Relaxed point defects in Al3BN4 (Cm)

Each is one defect in a periodic cell, named by the atoms that it adds and removes. Nearby atoms may have rearranged, and its site needn't be the most stable one. Unless it was free, the lattice is the bulk crystal's, which may come from another functional.

One interstitial Li atom (Al36B12LiN48, atomic moments summing to 0.6 μB), loosely relaxed in r2SCAN:
97
Lattice="4.7985 0 -9.1601 2.3992 8.9788 -4.58 10.8355 0 0.0011" pbc="T T T"
B 14.991 8.842 -13.534
N 9.685 8.909 -12.571
N 15.09 7.521 -12.546
N 12.163 7.396 -11.98
N 6.821 6.019 -11.936
Al 11.293 8.933 -11.554
Al 11.27 5.844 -11.504
Al 16.711 7.498 -11.524
Al 13.872 4.44 -11.061
Al 13.796 7.403 -11.143
Al 8.387 8.967 -11.093
Al 8.375 5.898 -10.992
N 8.468 7.467 -9.958
N 13.812 8.894 -9.965
N 13.869 5.953 -9.939
N 13.84 2.984 -9.835
N 8.411 4.468 -9.781
N 5.754 7.479 -9.65
N 11.231 8.877 -9.653
N 5.804 1.46 -9.63
N 11.173 2.965 -9.644
N 5.755 4.476 -9.608
N 11.213 5.931 -9.623
Li 7.153 2.898 -9.376
B 7.196 0.876 -9.222
Al 10.179 7.412 -9.154
Al 15.591 8.968 -9.186
Al 10.211 1.476 -9.12
Al 15.58 2.991 -9.094
Al 10.211 4.457 -9.108
Al 15.61 5.973 -9.144
B 12.604 8.551 -9.105
B 12.62 5.852 -8.929
B 7.208 7.505 -8.889
B 12.612 2.967 -8.841
B 7.244 4.705 -8.647
N 12.696 7.488 -7.99
N 7.302 8.953 -8.003
N 12.644 1.61 -7.859
N 12.708 4.525 -7.921
N 7.273 6.143 -7.931
N 7.275 3.545 -7.612
N 4.391 0.022 -7.391
N 9.748 1.506 -7.359
N 4.403 5.998 -7.369
N 9.831 7.465 -7.385
N 4.421 2.993 -7.326
N 9.899 4.509 -7.336
Al 14.307 7.51 -7.002
Al 8.902 8.955 -6.957
Al 14.284 1.518 -6.927
Al 8.89 3.073 -6.878
Al 14.323 4.492 -6.914
Al 8.91 5.973 -6.928
Al 5.977 5.975 -6.451
Al 11.42 7.477 -6.516
Al 11.352 1.521 -6.447
Al 5.993 3.066 -6.392
Al 11.463 4.495 -6.44
N 6.135 1.47 -5.386
N 6.055 7.536 -5.42
N 11.436 8.972 -5.363
N 11.491 2.992 -5.291
N 11.527 6.018 -5.343
N 6.023 4.53 -5.234
N 3.372 1.469 -5.062
N 8.795 5.979 -5.064
N 3.37 7.537 -5.113
N 8.782 8.941 -5.057
N 8.832 2.993 -5.011
N 3.387 4.478 -5.037
B 4.783 7.961 -4.661
Al 7.887 1.466 -4.554
Al 7.769 7.449 -4.585
Al 2.415 2.986 -4.541
Al 7.817 4.473 -4.547
Al 2.456 5.994 -4.533
B 4.843 1.435 -4.308
B 10.252 5.971 -4.316
B 10.231 3.053 -4.208
B 4.821 4.44 -4.212
N 4.935 2.773 -3.402
N 10.329 4.646 -3.364
N 10.293 1.961 -3.121
N 4.843 5.403 -3.04
N 1.969 0.053 -2.846
N 7.454 1.444 -2.796
N 7.501 4.415 -2.776
N 2.096 3.047 -2.745
Al 11.903 1.583 -2.384
Al 6.526 2.945 -2.379
Al 11.928 4.521 -2.349
Al 3.61 0.025 -2.03
Al 3.745 3.07 -1.986
Al 9.01 1.554 -1.87
N 3.664 1.466 -0.806
Al 10.741 0.005 -0.002

C in place of one N atom (Al36B12CN47, charge -1), loosely relaxed in r2SCAN:
96
Lattice="4.7985 0 -9.1601 2.3992 8.9788 -4.58 10.8355 0 0.0011" pbc="T T T"
Al 7.189 8.975 -13.718
B 15.013 8.952 -13.529
C 9.635 8.97 -12.628
N 15.079 7.479 -12.546
N 6.809 5.997 -11.968
N 12.202 7.447 -11.983
Al 11.278 8.976 -11.572
Al 11.273 5.929 -11.547
Al 16.696 7.477 -11.544
Al 13.831 4.475 -11.076
Al 13.794 7.465 -11.102
Al 8.39 5.935 -11.049
N 8.461 7.474 -9.954
N 13.897 2.976 -9.933
N 8.44 4.458 -9.89
N 13.879 5.983 -9.946
N 5.783 1.475 -9.719
N 11.196 2.98 -9.668
N 5.785 4.491 -9.659
N 11.211 5.978 -9.657
N 5.77 7.482 -9.668
N 11.206 8.974 -9.673
Al 10.19 1.491 -9.165
Al 10.217 4.485 -9.155
Al 4.804 5.979 -9.166
Al 10.212 7.478 -9.175
B 7.186 1.184 -9.124
Al 4.839 2.985 -9.144
B 12.612 8.961 -8.959
B 12.626 2.956 -8.925
B 7.207 4.464 -8.856
B 12.623 5.972 -8.935
B 7.217 7.474 -8.905
N 12.678 1.53 -7.957
N 12.694 7.495 -7.972
N 12.703 4.504 -7.947
N 7.27 6.137 -7.948
N 7.251 3.369 -7.774
N 4.353 0.004 -7.387
N 9.796 1.53 -7.401
N 4.411 2.987 -7.387
N 9.859 4.522 -7.386
N 4.412 5.977 -7.401
N 9.843 7.489 -7.399
Al 14.295 1.509 -6.961
Al 8.871 3.054 -6.964
Al 14.318 4.485 -6.962
Al 8.886 6.002 -6.981
Al 14.31 7.477 -7.017
Al 6.03 8.975 -6.605
Al 5.973 0.002 -6.52
Al 11.391 1.516 -6.521
Al 5.989 3.048 -6.463
Al 11.432 4.505 -6.496
Al 6.002 5.979 -6.51
Al 11.428 7.483 -6.513
N 11.462 0 -5.397
N 6.064 1.507 -5.373
N 11.478 2.996 -5.364
N 11.497 6.001 -5.355
N 6.039 7.509 -5.417
N 11.469 8.977 -5.365
N 6.037 4.52 -5.303
N 3.37 1.497 -5.085
N 8.812 2.994 -5.074
N 3.381 4.486 -5.079
N 8.797 5.99 -5.089
N 3.378 7.495 -5.141
N 8.789 8.972 -5.087
Al 13.22 0 -4.62
Al 7.815 1.493 -4.594
Al 2.402 2.998 -4.583
Al 7.815 4.488 -4.575
Al 2.435 5.991 -4.567
Al 7.788 7.476 -4.589
B 4.787 7.751 -4.526
B 10.222 2.981 -4.357
B 4.817 1.497 -4.315
B 4.806 4.511 -4.275
B 10.227 5.996 -4.345
N 4.9 0.016 -3.417
N 10.293 1.51 -3.388
N 4.87 2.865 -3.364
N 10.302 4.512 -3.366
N 4.852 5.653 -3.218
N 2.008 0.001 -2.852
N 7.444 1.488 -2.818
N 2.009 3.005 -2.818
N 7.457 4.455 -2.804
Al 6.504 0 -2.402
Al 11.908 1.504 -2.437
Al 6.488 2.975 -2.398
Al 11.917 4.5 -2.382
Al 9.028 1.496 -1.93
Al 3.597 2.994 -1.926
N 3.637 1.461 -0.833

C in place of one N atom (Al36B12CN47, charge +1), loosely relaxed in r2SCAN:
96
Lattice="4.7985 0 -9.1601 2.3992 8.9788 -4.58 10.8355 0 0.0011" pbc="T T T"
N 9.672 6.39 -12.367
N 15.057 7.948 -12.322
N 6.758 6.042 -11.981
N 12.251 7.518 -11.953
Al 16.667 7.574 -11.57
Al 11.291 6.063 -11.509
Al 13.779 4.535 -11.091
Al 8.358 6.153 -11.084
Al 13.802 7.577 -11.022
N 13.911 3.015 -10.013
N 8.433 4.589 -9.988
N 13.925 6.03 -9.956
N 8.429 7.605 -9.866
N 5.779 1.523 -9.737
N 11.173 2.998 -9.706
N 5.824 4.548 -9.692
N 11.191 5.995 -9.638
N 5.826 7.578 -9.638
Al 10.213 1.492 -9.198
Al 15.653 3.016 -9.215
Al 10.206 4.494 -9.192
Al 4.819 6.04 -9.174
B 7.204 4.833 -9.077
Al 10.289 7.519 -9.098
B 7.189 7.939 -9.079
B 7.222 1.472 -9.034
B 12.655 2.996 -8.937
B 12.639 0.073 -8.829
B 12.603 5.923 -8.802
N 12.759 1.612 -8.047
N 12.72 4.377 -8.024
N 7.284 5.511 -7.802
C 7.326 0.678 -7.702
N 7.347 2.348 -7.709
N 12.647 7.016 -7.717
N 4.453 0.016 -7.413
N 9.98 1.492 -7.419
N 4.457 2.994 -7.443
N 9.855 4.419 -7.425
N 4.448 5.955 -7.415
N 9.777 7.433 -7.36
N 4.351 8.93 -7.381
Al 14.34 1.502 -7.02
Al 8.967 2.901 -6.956
Al 14.324 4.47 -7.033
Al 8.896 5.881 -6.983
Al 14.268 7.395 -6.97
Al 8.977 0.066 -6.943
Al 8.894 8.963 -6.946
Al 11.536 1.513 -6.582
Al 11.458 4.436 -6.591
Al 5.991 0.094 -6.478
Al 6.012 2.872 -6.533
Al 5.998 5.839 -6.517
Al 5.952 8.915 -6.486
Al 11.371 7.383 -6.428
N 11.465 2.985 -5.4
N 6.089 7.357 -5.366
N 11.537 8.938 -5.376
N 11.421 0.107 -5.295
N 5.97 1.509 -5.268
N 5.993 4.357 -5.342
N 11.419 5.848 -5.31
N 3.342 1.502 -5.106
N 8.777 2.969 -5.087
N 3.401 4.413 -5.102
N 8.821 5.871 -5.071
N 3.447 7.406 -5.071
N 8.797 8.974 -5.089
N 8.856 0.076 -5.023
Al 13.173 0.039 -4.563
Al 7.741 1.507 -4.576
Al 13.163 2.969 -4.609
Al 7.747 4.426 -4.573
Al 13.227 5.937 -4.577
Al 2.478 8.969 -4.591
B 10.209 0.442 -4.493
B 4.767 4.05 -4.535
B 10.194 5.521 -4.516
B 4.826 7.105 -4.466
Al 7.908 7.447 -4.539
B 10.205 2.973 -4.369
B 4.76 1.517 -4.333
N 4.837 0.033 -3.379
N 10.29 1.57 -3.43
N 4.833 2.976 -3.411
N 10.269 4.426 -3.427
N 7.417 1.488 -2.804
N 1.982 3.013 -2.843
N 7.374 4.527 -2.816
Al 11.91 1.497 -2.417
Al 6.49 2.997 -2.391
Al 11.901 4.516 -2.421
Al 9.016 1.471 -1.917
Al 3.561 3.037 -1.945
N 3.677 1.508 -0.88

C in place of one N atom (Al36B12CN47, charge +3), loosely relaxed in r2SCAN:
96
Lattice="4.7985 0 -9.1601 2.3992 8.9788 -4.58 10.8355 0 0.0011" pbc="T T T"
N 15.028 7.932 -12.298
N 6.733 6.046 -12.016
C 9.635 8.131 -12.015
N 12.205 7.464 -11.928
Al 11.282 5.941 -11.596
Al 16.648 7.556 -11.583
Al 8.39 5.932 -11.287
Al 13.821 4.445 -11.225
Al 13.779 7.57 -10.994
N 9.027 7.642 -10.917
Al 7.827 8.921 -10.328
N 8.432 1.584 -9.961
N 13.851 2.996 -10.022
N 8.426 4.576 -10.013
N 13.878 5.911 -10.004
N 11.156 2.993 -9.713
N 5.742 4.521 -9.716
N 11.318 5.865 -9.689
N 5.84 1.574 -9.637
N 5.859 7.501 -9.607
Al 10.215 1.492 -9.179
B 7.206 1.974 -9.158
Al 15.559 3.035 -9.218
Al 10.155 4.483 -9.218
B 12.675 5.492 -9.179
Al 15.583 5.984 -9.19
Al 4.867 0.034 -9.055
B 12.601 2.948 -8.972
B 7.164 4.566 -8.996
B 12.613 0.109 -8.778
Al 11.054 7.479 -8.819
B 6.859 7.299 -8.47
N 7.294 3.061 -8.072
N 12.726 4.444 -8.066
N 12.651 1.64 -7.991
N 7.23 5.91 -7.98
N 7.265 8.511 -7.775
N 12.605 7.91 -7.736
N 4.398 3.016 -7.453
N 9.807 4.477 -7.456
N 9.801 1.469 -7.424
N 4.362 6.063 -7.422
N 9.908 7.426 -7.42
N 4.451 0.065 -7.277
Al 14.265 1.549 -7.023
Al 8.906 2.978 -7.003
Al 14.323 4.518 -7.012
Al 8.907 5.984 -7.023
Al 14.261 7.569 -6.934
Al 8.908 8.866 -6.945
Al 8.92 0.012 -6.849
Al 6.006 2.973 -6.633
Al 11.421 4.46 -6.627
Al 11.399 1.482 -6.525
Al 5.928 5.985 -6.461
Al 5.966 8.921 -6.376
Al 11.376 7.57 -6.297
N 6.034 4.437 -5.467
N 11.442 3.001 -5.437
N 11.436 5.911 -5.397
N 11.505 0.075 -5.253
N 6.005 1.61 -5.284
N 6.062 7.419 -5.262
N 3.333 4.491 -5.153
N 3.43 1.591 -5.081
N 8.763 2.974 -5.131
N 8.823 5.909 -5.115
N 8.79 8.973 -5.073
N 8.905 0.103 -5.02
N 3.375 7.475 -5.027
Al 7.744 4.444 -4.654
Al 7.799 1.491 -4.568
Al 13.142 3.041 -4.633
B 10.197 5.57 -4.574
Al 13.184 5.981 -4.62
Al 2.43 0.072 -4.538
B 4.772 2.007 -4.507
Al 7.884 7.457 -4.525
B 10.209 2.961 -4.385
B 4.795 4.489 -4.425
B 10.28 0.233 -4.203
B 4.811 7.188 -4.243
N 10.295 4.458 -3.495
N 4.878 5.722 -3.504
N 10.304 1.649 -3.374
N 4.871 3.036 -3.436
N 2.003 3.041 -2.853
N 7.415 4.452 -2.885
N 2.042 0.048 -2.773
N 7.39 1.419 -2.811
Al 11.925 1.542 -2.394
Al 6.513 2.952 -2.415
Al 11.892 4.525 -2.437
Al 3.602 3.054 -2.01
Al 8.998 1.461 -1.92
N 9.101 0.073 -0.629

C in place of one N atom (Al36B12CN47, atomic moments summing to 0.6 μB), loosely relaxed in r2SCAN:
96
Lattice="4.7985 0 -9.1601 2.3992 8.9788 -4.58 10.8355 0 0.0011" pbc="T T T"
B 15.026 8.931 -13.374
C 9.655 8.967 -12.62
N 15.098 7.352 -12.548
N 6.799 5.927 -12.016
N 12.231 7.53 -11.959
N 6.912 8.919 -11.943
Al 11.278 6.034 -11.576
Al 16.73 7.442 -11.584
Al 13.827 4.516 -11.183
Al 8.394 5.937 -11.154
Al 13.838 7.499 -11.08
Al 8.414 8.976 -10.92
N 13.844 3.058 -9.961
N 8.396 4.408 -9.997
N 13.894 5.969 -9.993
N 8.451 1.522 -9.904
N 8.447 7.379 -9.919
N 13.876 8.935 -9.848
N 5.762 1.474 -9.683
N 11.218 3.079 -9.671
N 5.788 4.394 -9.709
N 11.169 6.001 -9.696
N 5.828 7.4 -9.69
Al 15.585 2.938 -9.169
Al 10.136 4.532 -9.203
Al 15.635 5.926 -9.191
Al 10.245 1.523 -9.133
B 12.606 3.391 -9.132
B 7.174 4.096 -9.125
Al 10.215 7.495 -9.134
Al 4.866 8.946 -9.149
B 7.191 1.408 -8.97
B 7.202 7.119 -9.039
B 12.625 6.027 -8.949
B 12.644 8.883 -8.784
N 7.25 3.06 -7.993
N 12.696 4.5 -8.046
N 12.687 7.326 -7.986
N 7.27 6.321 -7.837
N 12.688 1.059 -7.702
N 9.819 1.54 -7.362
N 4.372 2.927 -7.408
N 9.782 4.571 -7.436
N 4.409 5.935 -7.437
N 9.839 7.596 -7.378
N 4.485 8.898 -7.391
Al 8.877 3.047 -7.014
Al 14.319 4.451 -6.992
Al 8.89 6.111 -6.966
Al 14.316 7.441 -7.005
Al 8.921 0.033 -6.866
Al 14.315 1.398 -6.93
Al 11.408 4.549 -6.604
Al 5.975 3 -6.521
Al 5.98 6.056 -6.524
Al 11.435 7.543 -6.504
Al 11.404 1.427 -6.426
N 11.447 3.068 -5.409
N 6.049 4.527 -5.427
N 11.457 6.008 -5.416
N 6.058 7.503 -5.358
N 6.132 1.555 -5.326
N 11.458 8.962 -5.249
N 3.412 1.497 -5.062
N 8.839 3.105 -5.11
N 3.349 4.486 -5.127
N 8.789 6.045 -5.092
N 3.352 7.45 -5.135
N 8.803 0.003 -5.03
Al 13.227 2.979 -4.619
B 10.219 3.41 -4.565
Al 7.759 4.567 -4.629
Al 13.204 5.974 -4.632
Al 7.793 7.539 -4.578
Al 2.408 8.946 -4.577
Al 7.912 1.55 -4.538
B 4.803 4.528 -4.352
B 10.215 6.095 -4.39
B 4.789 7.492 -4.367
B 4.83 1.614 -4.223
N 10.311 4.464 -3.452
N 4.881 3.173 -3.43
N 4.865 5.978 -3.418
N 4.907 0.543 -3.147
N 10.281 1.017 -3.132
N 1.985 2.9 -2.858
N 7.424 4.546 -2.855
N 7.496 1.596 -2.788
Al 11.925 4.418 -2.451
Al 6.505 0.131 -2.351
Al 11.906 1.372 -2.399
Al 6.491 3.044 -2.435
Al 3.614 2.907 -2.018
Al 3.649 0.046 -1.904
Al 9.023 1.433 -1.847
N 6.41 0.031 -0.461

C in place of one N atom (Al36B12CN47, charge +2, atomic moments summing to 0.6 μB), loosely relaxed in r2SCAN:
96
Lattice="4.7985 0 -9.1601 2.3992 8.9788 -4.58 10.8355 0 0.0011" pbc="T T T"
N 9.673 6.444 -12.352
N 15.091 7.993 -12.291
N 6.765 6.047 -11.985
N 12.254 7.519 -11.956
Al 16.705 7.589 -11.568
Al 11.289 6.064 -11.503
Al 13.777 4.535 -11.09
Al 8.361 6.152 -11.081
Al 13.817 7.573 -11.025
N 13.911 3.018 -10.008
N 8.433 4.587 -9.991
N 13.926 6.031 -9.959
N 8.437 7.594 -9.845
N 5.783 1.521 -9.747
N 11.167 2.998 -9.696
N 5.826 4.548 -9.7
N 11.19 5.995 -9.636
N 5.839 7.581 -9.64
Al 10.213 1.491 -9.2
Al 15.649 3.025 -9.222
Al 10.202 4.495 -9.192
Al 4.822 6.04 -9.181
B 7.218 1.507 -9.119
B 7.201 4.831 -9.083
Al 10.295 7.503 -9.066
B 7.189 7.939 -9.067
B 12.653 3.003 -8.933
B 12.64 0.089 -8.82
B 12.603 5.926 -8.805
N 12.755 1.621 -8.045
N 12.719 4.385 -8.025
N 7.28 5.487 -7.795
C 7.338 0.836 -7.714
N 7.325 2.319 -7.71
N 12.636 7.036 -7.729
N 4.54 0.029 -7.425
N 9.929 1.471 -7.42
N 4.468 2.997 -7.447
N 9.85 4.414 -7.425
N 4.446 5.958 -7.422
N 4.348 8.933 -7.396
N 9.769 7.427 -7.339
Al 14.354 1.497 -7.028
Al 14.325 4.473 -7.039
Al 8.889 5.875 -6.975
Al 14.264 7.397 -6.985
Al 8.997 0.03 -6.875
Al 8.968 2.916 -6.931
Al 8.894 8.96 -6.932
Al 11.52 1.503 -6.59
Al 11.459 4.435 -6.593
Al 5.999 2.901 -6.505
Al 5.992 5.844 -6.519
Al 5.948 8.916 -6.507
Al 6.027 0.074 -6.412
Al 11.368 7.381 -6.42
N 11.453 2.976 -5.41
N 6.085 7.369 -5.371
N 11.533 8.942 -5.37
N 11.402 0.104 -5.299
N 5.99 1.516 -5.267
N 5.987 4.372 -5.331
N 11.418 5.844 -5.31
N 3.351 1.497 -5.118
N 8.767 2.973 -5.08
N 3.401 4.411 -5.104
N 8.821 5.873 -5.062
N 3.447 7.407 -5.084
N 8.797 8.973 -5.074
N 8.833 0.073 -5.007
Al 13.168 0.037 -4.579
Al 13.16 2.964 -4.622
Al 7.742 4.436 -4.563
Al 13.227 5.935 -4.581
Al 2.463 8.959 -4.626
B 10.205 0.435 -4.479
Al 7.746 1.518 -4.544
B 4.76 4.046 -4.536
B 10.194 5.511 -4.521
B 4.821 7.112 -4.475
Al 7.895 7.447 -4.548
B 10.204 2.975 -4.365
B 4.761 1.514 -4.33
N 4.841 0.039 -3.379
N 10.279 1.567 -3.429
N 4.834 2.973 -3.418
N 10.268 4.42 -3.432
N 1.979 3.015 -2.855
N 7.409 1.488 -2.784
N 7.367 4.529 -2.808
Al 11.906 1.499 -2.438
Al 6.485 3 -2.381
Al 11.902 4.521 -2.428
Al 3.56 3.049 -1.964
Al 9.01 1.476 -1.909
N 3.674 1.515 -0.892

Fe in place of one Al atom (Al35B12FeN48, charge -1, atomic moments summing to 3.7 μB), loosely relaxed in r2SCAN:
96
Lattice="4.7985 0 -9.1601 2.3992 8.9788 -4.58 10.8355 0 0.0011" pbc="T T T"
N 9.765 8.829 -12.754
N 15.071 7.995 -12.352
N 6.817 6.088 -11.996
N 12.237 7.442 -11.999
Al 11.292 5.965 -11.575
Al 16.7 7.604 -11.602
Al 11.266 8.931 -11.601
Al 13.832 4.571 -11.064
Al 8.416 6.083 -11.137
Al 13.809 7.523 -11.099
N 13.937 3.046 -9.966
N 8.398 4.605 -9.903
N 13.87 6.047 -9.912
N 8.425 7.467 -9.878
N 13.805 8.963 -9.911
N 5.784 1.497 -9.692
N 11.21 3.014 -9.663
N 5.813 4.577 -9.665
N 11.176 5.98 -9.674
N 5.796 7.558 -9.693
N 11.165 8.937 -9.67
Al 10.228 1.492 -9.201
Al 4.871 3.024 -9.157
Al 10.191 4.483 -9.171
Al 4.798 6.048 -9.16
Al 10.17 7.456 -9.161
B 7.203 7.852 -9.179
B 7.19 4.859 -9.017
B 12.627 0.042 -8.891
B 7.224 1.346 -8.855
B 12.639 3.035 -8.913
B 12.613 6.001 -8.915
B 12.583 8.881 -8.94
N 7.266 8.975 -8.053
N 12.724 1.708 -7.996
N 12.698 4.549 -7.959
N 12.645 7.487 -7.95
N 7.257 5.588 -7.778
N 7.257 2.4 -7.711
N 4.43 0.076 -7.466
N 9.885 1.402 -7.427
N 4.436 3.05 -7.397
N 9.828 4.368 -7.396
N 4.412 6.015 -7.401
N 9.774 7.418 -7.385
Al 14.331 1.544 -7.032
Al 8.874 2.849 -6.995
Al 14.318 4.522 -6.964
Al 8.884 5.867 -6.975
Al 14.294 7.497 -6.985
Al 8.898 8.962 -6.975
Fe 6.138 0.124 -6.594
Al 11.476 1.413 -6.59
Al 5.99 2.931 -6.459
Al 11.425 4.395 -6.53
Al 5.99 5.893 -6.481
Al 11.366 7.455 -6.481
Al 5.996 8.975 -6.529
N 6.144 7.442 -5.462
N 11.472 2.875 -5.359
N 11.447 5.899 -5.373
N 6.065 4.445 -5.306
N 5.981 1.557 -5.2
N 3.378 1.458 -5.103
N 8.845 2.877 -5.075
N 3.361 4.496 -5.086
N 8.844 5.891 -5.085
N 3.358 7.475 -5.141
N 8.804 8.97 -5.107
Al 13.141 0.009 -4.608
Al 7.753 1.441 -4.569
Al 2.445 2.985 -4.554
Al 7.829 4.411 -4.572
Al 13.229 5.992 -4.599
Al 7.868 7.44 -4.601
B 4.77 1.173 -4.518
B 10.224 2.549 -4.525
B 10.219 5.637 -4.454
B 4.851 7.473 -4.381
B 4.819 4.529 -4.226
N 10.28 1.479 -3.4
N 4.889 6.09 -3.432
N 10.307 4.855 -3.233
N 4.826 3.428 -3.144
N 2 0.019 -2.834
N 7.394 1.511 -2.796
N 1.965 3.049 -2.809
N 7.472 4.486 -2.811
Al 11.917 1.523 -2.386
Al 6.454 3.046 -2.378
Al 11.923 4.596 -2.398
Al 8.997 1.535 -1.915
Al 3.55 3.093 -1.866
N 9.069 0.006 -0.816
N 3.703 1.519 -0.846
Al 10.841 0.009 -0.046

Fe in place of one Al atom (Al35B12FeN48, charge +1, atomic moments summing to 3.7 μB), loosely relaxed in r2SCAN:
96
Lattice="4.7985 0 -9.1601 2.3992 8.9788 -4.58 10.8355 0 0.0011" pbc="T T T"
N 9.652 6.381 -12.371
N 15.107 7.982 -12.293
N 6.759 6.006 -11.987
N 12.232 7.552 -11.969
N 6.916 8.951 -11.999
Al 11.281 6.075 -11.531
Al 16.7 7.532 -11.519
Al 13.776 4.526 -11.119
Al 8.35 6.075 -11.078
Fe 8.516 8.974 -11.072
Al 13.808 7.583 -11.046
N 13.871 3.028 -9.998
N 8.458 4.539 -10.004
N 13.871 6.023 -9.98
N 8.408 7.509 -9.847
N 5.796 1.526 -9.676
N 11.189 3.014 -9.694
N 5.765 4.501 -9.699
N 11.197 6.007 -9.658
N 5.78 7.483 -9.633
Al 10.227 1.508 -9.185
Al 15.606 3.001 -9.209
Al 10.201 4.508 -9.206
Al 15.615 5.984 -9.192
Al 10.235 7.495 -9.117
Al 15.598 8.954 -9.147
B 7.213 1.686 -8.893
B 12.635 3.011 -8.944
B 7.204 4.525 -8.947
B 12.614 6.006 -8.916
B 7.165 7.504 -8.868
B 12.648 0.081 -8.82
N 12.727 1.625 -8.017
N 7.302 3.155 -8.047
N 12.713 4.493 -8
N 7.271 5.988 -7.96
N 12.67 7.417 -7.917
N 7.276 0.636 -7.722
N 9.88 1.53 -7.419
N 4.435 2.949 -7.43
N 9.836 4.496 -7.431
N 4.406 5.947 -7.417
N 9.815 7.485 -7.357
N 4.389 8.956 -7.368
Al 14.331 1.458 -7.002
Al 8.908 3 -7.011
Al 14.323 4.442 -7.023
Al 8.892 5.975 -7
Al 14.297 7.44 -6.998
Al 8.917 0.084 -6.938
Al 6.054 2.882 -6.616
Al 11.441 4.425 -6.595
Al 5.994 5.914 -6.55
Al 11.462 1.471 -6.549
Al 11.4 7.458 -6.458
Al 5.967 8.957 -6.452
N 11.461 2.96 -5.4
N 6.016 4.369 -5.405
N 11.456 5.876 -5.366
N 11.433 0.047 -5.291
N 6.04 1.496 -5.292
N 6.065 7.383 -5.349
N 11.537 8.974 -5.349
N 8.801 0.011 -5.058
N 3.372 1.438 -5.106
N 8.779 2.961 -5.117
N 3.406 4.381 -5.106
N 8.829 5.894 -5.085
N 3.425 7.387 -5.101
Al 7.808 1.482 -4.564
Al 13.181 2.917 -4.609
B 4.787 4.024 -4.573
Al 7.759 4.43 -4.594
Al 2.402 5.908 -4.572
Al 2.485 8.956 -4.612
B 10.214 5.533 -4.548
B 4.809 7.102 -4.473
Al 7.889 7.462 -4.549
B 10.212 2.889 -4.388
B 10.21 0.069 -4.342
B 4.772 1.387 -4.333
N 10.279 1.517 -3.39
N 4.869 2.944 -3.443
N 10.276 4.446 -3.441
N 4.844 0.001 -3.342
N 7.424 1.502 -2.802
N 2 2.991 -2.843
N 7.367 4.538 -2.84
Al 6.488 0.009 -2.364
Al 11.91 1.495 -2.389
Al 6.494 3.004 -2.398
Al 11.901 4.487 -2.407
Al 3.588 3.012 -1.952
Al 9.019 1.489 -1.915
N 3.667 1.526 -0.791
N 6.411 0.005 -0.495

Fe in place of one Al atom (Al35B12FeN48, charge +3, atomic moments summing to 3.5 μB), loosely relaxed in r2SCAN:
96
Lattice="4.7985 0 -9.1601 2.3992 8.9788 -4.58 10.8355 0 0.0011" pbc="T T T"
B 15.071 8.965 -13.411
N 9.659 6.375 -12.388
N 15.155 7.82 -12.339
N 6.779 5.993 -11.994
N 12.251 7.561 -11.988
N 7.005 8.948 -11.939
Al 11.286 6.09 -11.554
Al 16.761 7.499 -11.475
Al 13.797 4.574 -11.186
Al 8.367 6.079 -11.095
Al 13.808 7.572 -11.048
N 13.832 3.094 -9.991
N 8.451 4.552 -10.013
N 13.862 6.034 -9.989
N 8.493 1.544 -9.938
N 8.403 7.547 -9.869
N 5.792 1.54 -9.665
N 11.232 3.086 -9.69
N 5.754 4.507 -9.698
N 11.191 6.037 -9.677
N 5.775 7.488 -9.621
Al 10.277 1.525 -9.171
Al 15.595 3.015 -9.201
B 12.609 3.435 -9.159
Al 10.165 4.555 -9.207
Al 15.604 5.989 -9.19
Al 10.222 7.511 -9.127
Al 15.583 8.948 -9.119
B 7.197 4.54 -8.963
B 12.604 6.117 -8.969
B 7.22 1.722 -8.903
B 7.154 7.508 -8.856
N 7.289 3.153 -8.044
N 12.705 4.484 -8.033
N 7.266 6.006 -7.969
N 12.663 7.438 -7.943
N 12.755 1.13 -7.761
N 7.259 0.624 -7.73
N 9.876 1.544 -7.415
N 4.395 2.924 -7.431
N 9.825 4.508 -7.437
N 4.39 5.941 -7.419
N 9.818 7.494 -7.367
N 4.384 8.958 -7.346
Al 8.902 3.015 -7.01
Al 14.315 4.437 -7.025
Al 8.888 5.992 -7
Al 14.298 7.442 -6.993
Al 8.936 0.076 -6.94
Al 14.368 1.424 -6.912
Al 6.03 2.909 -6.631
Al 11.425 4.408 -6.605
Al 5.984 5.923 -6.556
Fe 6.157 0.028 -6.485
Al 11.419 1.428 -6.47
Al 11.399 7.455 -6.464
Al 5.961 8.967 -6.431
N 11.464 2.952 -5.401
N 6.005 4.359 -5.418
N 11.465 5.866 -5.386
N 6.06 7.381 -5.351
N 11.42 0.008 -5.265
N 6.007 1.454 -5.327
N 11.556 8.966 -5.331
N 8.796 0.008 -5.069
N 3.37 1.426 -5.056
N 8.772 2.969 -5.122
N 3.4 4.367 -5.114
N 8.838 5.899 -5.089
N 3.42 7.384 -5.098
Al 7.847 1.484 -4.55
Al 13.174 2.913 -4.598
B 4.777 4.013 -4.584
Al 7.752 4.439 -4.615
B 10.223 5.524 -4.572
Al 2.402 5.899 -4.583
Al 7.874 7.462 -4.575
Al 2.508 8.957 -4.608
B 4.807 7.089 -4.482
B 10.208 2.901 -4.375
B 10.206 0.016 -4.312
B 4.735 1.361 -4.291
N 4.875 2.922 -3.457
N 10.291 4.433 -3.464
N 10.257 1.515 -3.365
N 4.839 0.002 -3.328
N 7.369 4.551 -2.859
N 7.408 1.508 -2.802
N 1.999 2.986 -2.836
Al 6.485 0.007 -2.358
Al 11.9 1.495 -2.385
Al 6.492 3.02 -2.43
Al 11.912 4.483 -2.408
Al 3.584 3.014 -1.952
Al 8.991 1.5 -1.888
N 6.432 -0.001 -0.487
